Relaxed point defects in La3RhO6 (R-3)

Each is one defect in a periodic cell, named by the atoms that it adds and removes. Nearby atoms may have rearranged, and its site needn't be the most stable one. Unless it was free, the lattice is the bulk crystal's, which may come from another functional.

Rh in place of one O atom (La18O35Rh7, charge -3, atomic moments summing to 2 μB), loosely relaxed in r2SCAN:
60
Lattice="5.086 -8.8092 0 -5.086 -8.8092 0 0 0 -10.3791" pbc="T T T"
O -1.179 -12.944 -9.859
O -0.571 -9.942 -9.673
O 1.917 -12.026 -9.64
O 3.227 -8.567 -9.602
O -3.817 -7.375 -9.561
O 0.783 -1.945 -9.282
La -0.763 -15.143 -8.975
Rh 0.043 -11.692 -8.671
La 0.932 -8.216 -8.698
La -2.451 -5.453 -8.74
La 1.652 -4.038 -8.67
La -2.618 -9.277 -8.545
La 3.595 -10.682 -8.436
O 2.159 -6.293 -7.966
O -1.201 -7.375 -7.872
O -0.695 -4.16 -7.918
O 0.61 -13.501 -7.704
O -1.774 -11.406 -7.617
O 1.272 -10.32 -7.564
Rh -0.03 -5.9 -6.917
Rh 3.716 -7.401 -6.712
O -3.28 -9.218 -6.251
O 3.903 -10.431 -6.094
O 1.171 -4.408 -6.024
O 0.582 -7.609 -5.864
O -2.13 -5.612 -5.877
La 0.709 -14.096 -5.411
La -2.493 -11.304 -5.316
La 1.694 -9.759 -5.283
Rh 5.056 -8.852 -5.159
La -1.715 -7.798 -5.105
La -0.906 -3.663 -4.989
La 2.306 -6.25 -4.931
O 1.739 -12.038 -4.526
O -0.652 -10.007 -4.478
O -1.238 -13.163 -4.336
O -3.982 -7.325 -4.206
O 3.294 -8.452 -4.015
O 0.754 -2.26 -4.008
Rh -0.001 -11.704 -3.455
O -1.279 -7.277 -2.793
O 1.715 -6.238 -2.693
O -0.733 -4.206 -2.68
O 1.174 -10.28 -2.488
O 0.669 -13.418 -2.446
O -1.77 -11.357 -2.422
La -3.534 -6.871 -1.889
La 2.633 -8.374 -1.781
La 0.888 -2.479 -1.781
La -1.659 -13.601 -1.709
Rh -0.069 -5.91 -1.658
La -0.866 -9.327 -1.578
La 2.452 -12.16 -1.527
O -0.752 -15.646 -1.131
O -3.216 -9.147 -1.073
O 3.961 -10.339 -1.043
O 0.599 -7.628 -0.617
O -1.91 -5.552 -0.65
O 1.167 -4.582 -0.585
Rh -5.044 -8.873 -0.094

Rh in place of one O atom (La18O35Rh7, charge +2, atomic moments summing to 2.8 μB), loosely relaxed in r2SCAN:
60
Lattice="5.086 -8.8092 0 -5.086 -8.8092 0 0 0 -10.3791" pbc="T T T"
Rh 0.007 -17.575 -10.318
O -1.229 -12.909 -9.883
O 1.784 -12.125 -9.686
O -0.612 -9.927 -9.621
O -3.901 -7.306 -9.426
O 0.68 -1.679 -9.361
O 3.433 -8.461 -9.079
La -0.85 -14.916 -8.879
La -2.445 -5.498 -8.777
La 1.585 -3.871 -8.792
La 0.903 -8.209 -8.75
Rh -0.019 -11.689 -8.648
La 3.436 -10.861 -8.566
La -2.617 -9.204 -8.422
O -1.118 -7.317 -7.883
O 1.865 -6.095 -7.926
O -0.66 -4.16 -7.919
O 0.552 -13.521 -7.595
O -1.844 -11.368 -7.605
O 1.24 -10.358 -7.564
Rh 4.043 -8.321 -7.049
Rh 0.027 -5.855 -6.918
O 3.974 -10.263 -6.172
O -3.188 -9.15 -6.091
O 0.692 -7.557 -5.905
O -1.804 -5.585 -5.922
O 1.172 -4.44 -5.914
La 0.949 -13.974 -5.337
La -2.456 -11.327 -5.29
La 1.628 -9.783 -5.323
Rh -4.974 -8.814 -5.076
La 2.49 -6.277 -5.074
La -1.544 -7.781 -4.992
La -0.815 -3.547 -4.961
O -0.625 -10.013 -4.479
O -1.13 -13.211 -4.437
O 1.845 -12.002 -4.44
O -3.995 -7.303 -4.243
O 3.379 -8.39 -4.116
O 0.667 -1.909 -4.038
Rh 0.013 -11.716 -3.461
O 1.745 -6.232 -2.881
O -1.283 -7.29 -2.723
O -0.662 -4.143 -2.714
O 0.671 -13.438 -2.464
O -1.822 -11.418 -2.502
O 1.14 -10.272 -2.479
La 2.591 -8.369 -1.903
La -1.68 -13.641 -1.758
La -3.496 -6.825 -1.827
La 0.842 -2.354 -1.785
Rh -0.022 -5.88 -1.713
La 2.451 -12.15 -1.568
La -0.895 -9.376 -1.526
O -3.325 -9.05 -1.026
O -0.741 -15.834 -0.906
O 3.863 -10.204 -0.853
O 0.663 -7.639 -0.667
O -1.825 -5.524 -0.65
O 1.212 -4.489 -0.69

Rh in place of one O atom (La18O35Rh7, charge -2, atomic moments summing to 1 μB), loosely relaxed in r2SCAN:
60
Lattice="5.086 -8.8092 0 -5.086 -8.8092 0 0 0 -10.3791" pbc="T T T"
O -1.17 -12.977 -9.832
O -0.591 -9.987 -9.688
O 1.918 -12.038 -9.627
O 3.203 -8.576 -9.581
O -3.873 -7.348 -9.51
O 0.782 -1.94 -9.279
La -0.835 -15.169 -8.923
La 0.897 -8.297 -8.757
La -2.448 -5.46 -8.788
Rh 0.042 -11.712 -8.658
La 1.66 -4.018 -8.706
La -2.634 -9.263 -8.55
La 3.6 -10.705 -8.435
O -0.649 -4.207 -7.966
O -1.16 -7.37 -7.887
O 1.845 -6.291 -7.865
O 0.615 -13.534 -7.687
O -1.777 -11.401 -7.621
O 1.266 -10.35 -7.547
Rh -0.023 -5.913 -6.916
Rh 3.598 -7.395 -6.735
O -3.288 -9.222 -6.265
O 3.909 -10.397 -6.102
O -1.887 -5.619 -5.977
O 1.135 -4.429 -5.999
O 0.558 -7.561 -5.808
La 0.777 -14.062 -5.417
La -2.47 -11.322 -5.328
La 1.696 -9.746 -5.282
Rh 5.047 -8.81 -5.202
La -1.705 -7.843 -5.082
La 2.319 -6.226 -4.876
La -0.873 -3.606 -4.948
O 1.778 -12.039 -4.527
O -0.646 -10.01 -4.491
O -1.182 -13.178 -4.382
O -3.96 -7.275 -4.258
O 3.303 -8.424 -4.023
O 0.784 -2.222 -4.007
Rh 0.018 -11.711 -3.474
O -1.289 -7.276 -2.798
O 1.73 -6.226 -2.667
O -0.71 -4.184 -2.664
O 0.681 -13.416 -2.461
O -1.76 -11.375 -2.453
O 1.177 -10.281 -2.497
La -3.549 -6.865 -1.888
La 2.638 -8.376 -1.779
La 0.9 -2.465 -1.766
La -1.631 -13.597 -1.675
Rh -0.066 -5.908 -1.661
La -0.877 -9.337 -1.595
La 2.455 -12.157 -1.518
O -0.756 -15.651 -1.101
O 3.965 -10.332 -1.034
O -3.221 -9.123 -1.047
O -1.92 -5.563 -0.676
O 0.583 -7.648 -0.64
O 1.178 -4.58 -0.591
Rh 0.025 -0.049 -0.072

Rh in place of one O atom (La18O35Rh7, charge -4, atomic moments summing to 1 μB), loosely relaxed in r2SCAN:
60
Lattice="5.086 -8.8092 0 -5.086 -8.8092 0 0 0 -10.3791" pbc="T T T"
O -1.19 -12.922 -9.863
O -0.557 -9.949 -9.67
O 1.931 -12.046 -9.648
O 3.225 -8.562 -9.647
O -3.832 -7.371 -9.618
La -0.776 -15.171 -9.057
O 0.838 -2.061 -8.979
La -2.452 -5.471 -8.758
Rh 0.057 -11.703 -8.67
La 0.941 -8.248 -8.687
La -2.642 -9.301 -8.564
La 1.684 -4.092 -8.625
La 3.647 -10.686 -8.463
O -1.197 -7.388 -7.871
O 2.19 -6.356 -7.942
O -0.708 -4.206 -7.901
O 0.607 -13.531 -7.727
O -1.718 -11.413 -7.584
O 1.3 -10.341 -7.56
Rh -0.034 -5.926 -6.902
Rh 3.739 -7.397 -6.712
O -3.26 -9.197 -6.236
O 3.926 -10.439 -6.095
O 1.179 -4.426 -6.017
O 0.594 -7.622 -5.854
O -2.144 -5.622 -5.875
La 0.699 -14.095 -5.424
La -2.494 -11.283 -5.32
La 1.731 -9.756 -5.285
Rh -0.014 -0.041 -5.152
La -1.708 -7.797 -5.089
La -0.906 -3.674 -5.004
La 2.326 -6.259 -4.932
O 1.757 -12.044 -4.545
O -0.622 -9.988 -4.541
O -1.243 -13.139 -4.364
O -3.995 -7.317 -4.199
O 3.324 -8.446 -3.997
O 0.742 -2.264 -4.001
Rh 0.01 -11.674 -3.494
O -1.318 -7.269 -2.782
O 1.666 -6.222 -2.72
O -0.749 -4.214 -2.697
O 0.636 -13.383 -2.462
O -1.759 -11.257 -2.507
O 1.188 -10.258 -2.514
La -3.649 -6.911 -1.851
La 0.87 -2.451 -1.779
La -1.742 -13.494 -1.742
La 2.706 -8.34 -1.74
Rh -0.1 -5.904 -1.658
La -0.842 -9.287 -1.574
La 2.433 -12.171 -1.541
O -0.868 -15.414 -1.184
O 3.963 -10.408 -0.987
O -3.169 -9.2 -1.019
O -1.957 -5.57 -0.67
O 0.617 -7.606 -0.599
O 1.11 -4.558 -0.568
Rh 0.059 -0.113 -0.123
